Relaxed surfaces of Mg8SiCd15S24 (P1)

Miller indices refer to the conventional cell with roughly a = 9.7 Å, b = 12.3 Å, c = 9.7 Å, alpha = 90.0°, beta = 93.8°, gamma = 90.0°. A slab's termination, or an adsorbate's site, needn't be the most stable one. Unless it was free, the lattice is the bulk crystal's, which may come from another functional.

A (010) slab (15 Cd, 8 Mg, 24 S and 1 Si atoms), relaxed in r2SCAN with the first 16 atoms held:
48
Lattice="9.7314 0 0 -0.7294 9.762 0 0 0 24.9782" pbc="T T F"
S 0.821 2.748 11.349
S 4.817 3.558 11.414
Cd 3.589 5.802 11.438
Cd 8.819 0.88 11.466
Cd 3.125 1.638 11.533
Cd 7.664 6.444 11.473
S 5.412 7.571 11.48
S -0.437 8.4 11.49
Cd 6.207 3.305 13.525
Cd 0.528 4.09 13.489
Cd 4.979 8.976 13.548
S 7.45 1.088 13.599
S 7.955 5.161 13.633
S 2.236 5.982 13.59
Cd 0.993 8.21 13.577
S 3.434 0.323 13.728
Si 3.136 1.531 7.29
S 5.212 7.595 7.399
S -0.268 8.315 7.369
S 1.175 2.668 7.501
S 4.629 3.233 7.485
Cd 9.351 0.792 7.866
Cd 3.95 5.558 7.898
Cd 7.514 6.945 7.905
S 3.429 0.293 9.407
S 7.344 1.012 9.375
Mg 6.164 3.166 9.394
Mg 0.535 4.115 9.362
S 7.924 4.932 9.387
Mg 0.989 8.239 9.441
Mg 4.936 8.93 9.41
S 2.036 6.03 9.463
Mg 8.845 0.842 15.645
S 0.806 2.637 15.575
S 4.722 3.532 15.593
Mg 3.618 5.726 15.642
S 5.31 7.515 15.61
S -0.517 8.406 15.618
Mg 3.07 1.718 15.744
Mg 7.574 6.568 15.657
Cd 6.663 3.274 17.186
Cd 0.405 4.565 17.157
Cd 1.428 8.157 17.209
Cd 4.909 9.436 17.199
S 7.587 1.067 17.699
S 7.879 5.328 17.713
S 2.355 5.941 17.693
S 3.381 0.44 17.774

A (010) slab (15 Cd, 8 Mg, 24 S and 1 Si atoms), relaxed in r2SCAN with the first 16 atoms held:
48
Lattice="9.7314 0 0 -0.7294 9.762 0 0 0 24.9056" pbc="T T F"
Cd 0.528 4.09 11.344
Cd 6.207 3.305 11.38
S 2.236 5.982 11.445
Cd 0.993 8.21 11.432
Cd 4.979 8.976 11.403
S 7.45 1.088 11.454
S 7.955 5.161 11.488
S 3.434 0.323 11.583
Mg 8.848 0.827 13.442
S 0.821 2.591 13.385
S 4.71 3.55 13.438
Mg 3.645 5.758 13.429
Mg 3.094 1.725 13.527
Mg 7.586 6.589 13.451
S 5.321 7.537 13.494
S -0.495 8.409 13.512
S 3.408 0.245 7.243
S 7.427 1.045 7.17
S 7.903 5.133 7.195
S 2.191 5.938 7.16
Mg 0.398 4.484 7.647
Mg 6.618 3.21 7.67
Mg 1.381 8.092 7.699
Mg 4.905 9.363 7.686
S 0.81 2.719 9.238
Cd 8.787 0.831 9.268
Cd 3.102 1.582 9.347
S 4.83 3.496 9.264
Cd 3.559 5.716 9.253
Cd 7.606 6.469 9.302
S 5.31 7.609 9.292
S -0.39 8.38 9.309
Cd 0.535 4.091 15.437
S 7.911 5.13 15.445
S 2.217 6.008 15.383
S 7.509 1.035 15.501
Cd 6.18 3.22 15.52
S 3.426 0.455 15.591
Cd 1.024 8.237 15.613
Cd 4.949 8.958 15.644
Cd 9.412 0.783 17.133
Cd 3.993 5.54 17.09
Cd 7.52 6.962 17.137
S 1.192 2.702 17.463
S 4.679 3.226 17.572
Si 3.135 1.559 17.707
S 5.218 7.573 17.731
S -0.27 8.311 17.774

A (-111) slab (30 Cd, 16 Mg, 48 S and 2 Si atoms), relaxed in r2SCAN with the first 32 atoms held:
96
Lattice="13.279 0 0 6.3977 14.3824 0 0 0 24.8984" pbc="T T F"
S 9.162 3.273 11.308
Cd 9.883 7.97 11.332
Cd 13.235 3.108 11.427
S 2.505 3.214 11.395
Cd 6.624 3.15 11.397
Cd 16.574 7.73 11.411
S 5.844 7.826 11.417
S 12.432 7.895 11.44
Cd 6.467 10.293 11.385
S 9.013 10.364 11.401
S 12.478 0.684 11.495
S 5.794 0.753 11.463
Cd 9.919 0.815 11.483
S 15.787 10.167 11.548
Cd 13.193 10.33 11.45
Cd 3.251 0.805 11.581
Si 16.399 11.643 13.318
S 9.063 6.793 13.449
S 12.38 11.708 13.425
Cd 3.28 4.34 13.542
S 5.828 4.412 13.467
Cd 9.889 4.369 13.477
S 12.447 4.418 13.459
Mg 6.619 6.725 13.46
Mg 13.203 6.742 13.466
S 15.655 6.724 13.544
S 5.503 11.503 13.459
Cd 9.832 11.607 13.467
Mg 6.312 13.896 13.512
Mg 13.028 14.099 13.504
S 8.951 0.125 13.643
S 8.783 13.932 13.641
S 5.769 7.857 7.149
Si 9.764 7.881 7.149
S 12.536 0.631 7.242
S 5.909 0.658 7.226
S 2.477 3.158 7.309
S 9.106 3.196 7.282
S 12.043 7.947 7.354
S 9.143 10.056 7.526
S 15.49 10.362 7.452
Mg 13.477 2.746 7.744
Mg 6.825 2.787 7.718
Cd 10.197 1.076 7.837
Cd 16.732 8.286 7.78
Mg 6.774 9.907 7.753
Mg 13.185 9.978 7.821
Cd 3.568 1.035 7.861
Mg 9.889 4.388 9.231
Cd 6.614 6.681 9.209
S 9.2 6.787 9.199
S 12.357 4.233 9.289
Mg 3.253 4.303 9.283
S 5.728 4.283 9.274
S 15.666 6.598 9.321
Cd 13.093 6.677 9.279
S 5.596 11.404 9.264
Cd 6.394 13.862 9.346
Mg 16.387 11.449 9.423
Mg 9.829 11.469 9.394
S 12.27 11.517 9.406
Cd 13.06 13.945 9.351
S 8.957 13.787 9.487
S 15.615 13.797 9.471
S 15.809 10.357 15.2
S 5.723 7.862 15.423
S 12.351 7.952 15.412
S 12.416 0.707 15.514
S 5.689 0.756 15.52
Mg 9.868 7.99 15.478
Mg 16.55 7.977 15.468
S 9.05 10.308 15.504
Cd 13.182 10.376 15.463
S 2.489 3.108 15.61
Cd 6.595 3.148 15.598
Cd 13.195 3.158 15.589
Cd 6.493 10.282 15.567
Mg 3.24 0.764 15.656
Mg 9.943 0.957 15.651
S 9.163 3.285 15.658
Cd 16.698 12.009 16.96
Cd 6.891 6.395 17.139
Cd 13.524 6.464 17.088
Cd 10.124 11.895 17.145
Cd 6.715 13.549 17.148
Cd 13.355 13.633 17.075
Cd 3.55 4.81 17.157
Cd 10.243 4.903 17.237
S 15.851 7.025 17.58
S 9.188 7.072 17.624
S 15.681 14.116 17.649
S 5.681 11.382 17.674
S 12.48 11.401 17.651
S 9.041 14.023 17.717
S 5.862 4.262 17.755
S 12.56 4.307 17.751

A (11-1) slab (30 Cd, 16 Mg, 48 S and 2 Si atoms), relaxed in r2SCAN with the first 32 atoms held:
96
Lattice="13.279 0 0 6.4827 14.113 0 0 0 25.0779" pbc="T T F"
S 2.548 4.063 11.389
S 9.326 4.318 11.408
Cd 13.286 4.063 11.461
Cd 6.723 4.181 11.473
S 12.27 6.43 11.482
Si 9.887 6.622 11.533
S 9.06 11.012 11.485
Cd 6.512 11.117 11.535
Cd 13.181 11.107 11.498
Cd 9.847 13.428 11.547
Cd 16.457 13.499 11.541
Cd 3.32 6.475 11.576
S 5.868 6.561 11.643
S 15.717 11.075 11.641
S 12.396 13.529 11.573
S 19.015 13.538 11.574
Cd 3.38 2.846 13.435
S 5.929 2.889 13.521
S 2.461 0.496 13.619
Mg 6.704 0.569 13.578
S 9.148 0.613 13.632
Mg 13.288 0.573 13.596
S 12.517 2.903 13.592
Cd 9.968 3.034 13.604
Mg 13.079 7.571 13.586
S 12.364 9.902 13.602
S 5.68 9.965 13.647
S 15.55 7.476 13.682
Cd 16.416 9.888 13.75
Cd 9.805 9.978 13.71
Mg 6.516 7.678 13.759
S 8.837 7.76 14.183
S 12.649 6.477 7.162
S 9.144 3.845 7.273
S 2.597 3.938 7.312
S 5.96 6.534 7.287
S 12.442 13.547 7.262
S 19.127 13.535 7.264
S 9.032 10.895 7.404
S 15.701 11.004 7.478
Cd 10.312 5.954 7.6
Mg 6.903 4.411 7.753
Mg 13.607 4.385 7.752
Mg 6.771 11.424 7.828
Mg 13.42 11.466 7.824
Cd 10.116 13.045 7.845
Cd 3.613 6.101 7.859
Cd 16.787 13.16 7.864
S 12.443 2.969 9.325
Cd 13.195 7.599 9.344
Cd 6.636 0.574 9.398
Cd 13.32 0.555 9.406
Mg 3.36 2.899 9.358
S 5.832 3.01 9.398
Mg 9.981 2.958 9.368
S 9.28 7.43 9.39
Cd 6.647 7.612 9.446
Mg 9.849 9.867 9.438
S 5.68 9.984 9.421
S 12.311 9.995 9.384
S 2.605 0.572 9.46
S 9.208 0.641 9.483
S 15.755 7.648 9.491
Mg 16.483 9.983 9.532
S 12.302 13.534 15.512
S 2.612 3.941 15.646
S 12.299 6.472 15.613
S 18.897 13.636 15.637
Cd 6.457 4.148 15.699
Cd 13.312 4.135 15.749
S 9.039 4.154 15.691
Mg 3.132 6.355 15.748
S 5.576 6.517 15.678
Cd 13.129 11.136 15.743
Cd 6.5 11.22 15.747
Mg 9.879 13.646 15.671
Mg 16.41 13.55 15.712
S 15.695 11.195 15.777
S 9.061 11.345 15.766
Mg 9.84 6.464 15.952
Cd 6.779 0.986 17.23
Cd 13.589 1.039 17.266
Cd 10.197 2.601 17.312
Cd 6.926 7.957 17.269
Cd 13.403 8 17.309
Cd 16.813 9.549 17.37
Cd 10.035 9.645 17.356
S 2.739 0.848 17.609
S 5.476 3.011 17.736
S 9.108 0.461 17.764
Si 3.2 3.058 17.8
S 15.716 7.407 17.809
S 12.501 3.139 17.918
S 5.852 10.101 17.9
S 12.389 10.141 17.918
S 9.184 7.453 18.076

A (10-1) slab (30 Cd, 16 Mg, 48 S and 2 Si atoms), relaxed in r2SCAN with the first 48 atoms held:
96
Lattice="12.3238 0 0 0.2147 13.2773 0 0 0 26.5645" pbc="T T F"
S 2.08 0.719 10.839
Cd 2.041 3.269 10.786
Cd 2.397 9.956 10.837
S 10.423 0.8 10.919
S 6.262 1.013 10.877
Cd 10.365 3.35 10.949
S 2.237 7.409 10.893
S 6.344 7.534 10.857
S 10.54 7.459 10.916
Cd 10.53 10.017 10.907
Mg 6.229 3.441 10.959
Mg 6.519 9.989 11.043
Cd 4.226 0.062 12.038
Cd 8.284 0.049 12.082
S 4.1 4.024 12.117
S 0.123 4.219 12.136
S 8.263 4.171 12.12
Cd 4.331 6.614 12.113
Mg 0.217 6.67 12.077
Cd 8.421 6.717 12.109
S 0.337 10.809 12.088
S 4.453 10.793 12.088
Mg 0.311 13.253 12.064
S 8.503 10.79 12.222
S 0.169 0.877 14.342
S 4.26 1.025 14.439
Mg 0.299 3.312 14.39
Si 4.49 3.405 14.386
S 0.352 7.513 14.375
Mg 0.331 9.971 14.396
S 8.326 0.866 14.507
S 4.558 7.424 14.512
S 8.51 7.548 14.514
Cd 4.491 9.973 14.497
Cd 8.487 3.422 14.561
Cd 8.537 10.09 14.641
S 2.45 3.999 15.445
Cd 2.193 0.042 15.62
S 10.718 4.143 15.632
Cd 2.407 6.603 15.571
Cd 10.609 6.684 15.649
S 2.33 10.779 15.558
Cd 10.45 0.075 15.653
Mg 6.296 0.184 15.675
S 10.732 10.801 15.678
Mg 6.583 6.743 15.769
S 6.438 10.99 15.805
S 6.83 4.417 16.093
S 0.103 0.775 7.136
S 0.196 7.469 7.115
S 4.316 0.683 7.23
S 8.355 7.385 7.226
Si 4.436 9.972 7.174
S 8.202 0.698 7.305
S 4.387 7.793 7.488
Mg 0.1 3.037 7.724
Mg 0.307 9.712 7.755
Cd 4.243 2.984 7.893
Cd 8.257 3.022 7.944
Cd 8.386 9.713 7.878
Cd 2.169 0.002 8.328
Cd 10.375 0.117 8.415
S 2.113 4.194 8.385
Cd 2.22 6.811 8.408
Cd 10.484 6.76 8.412
S 2.479 10.653 8.385
Mg 6.234 0.008 8.547
S 10.43 4.144 8.497
Mg 6.392 6.826 8.505
S 10.586 10.787 8.47
S 6.225 4.324 8.653
S 6.263 10.779 8.698
S 2.198 0.823 18.039
S 6.344 0.95 17.994
S 2.331 7.443 17.978
S 6.494 7.627 18.05
S 10.533 0.851 18.075
Cd 2.435 3.412 18.077
S 10.601 7.442 18.08
Cd 2.403 10.056 18.063
Cd 10.567 3.459 18.152
Cd 10.643 10.039 18.182
Mg 6.507 10.087 18.159
Mg 6.58 3.412 18.293
Cd 8.467 6.197 18.645
Cd 4.463 6.337 18.688
Mg 0.318 6.376 18.74
Cd 4.529 12.957 18.713
Cd 8.62 12.99 18.694
Mg 0.409 12.984 18.779
S 0.379 4.12 19.3
S 4.487 4.03 19.369
S 4.486 10.645 19.356
S 0.392 10.739 19.4
S 8.52 10.686 19.359
S 8.564 3.973 19.586
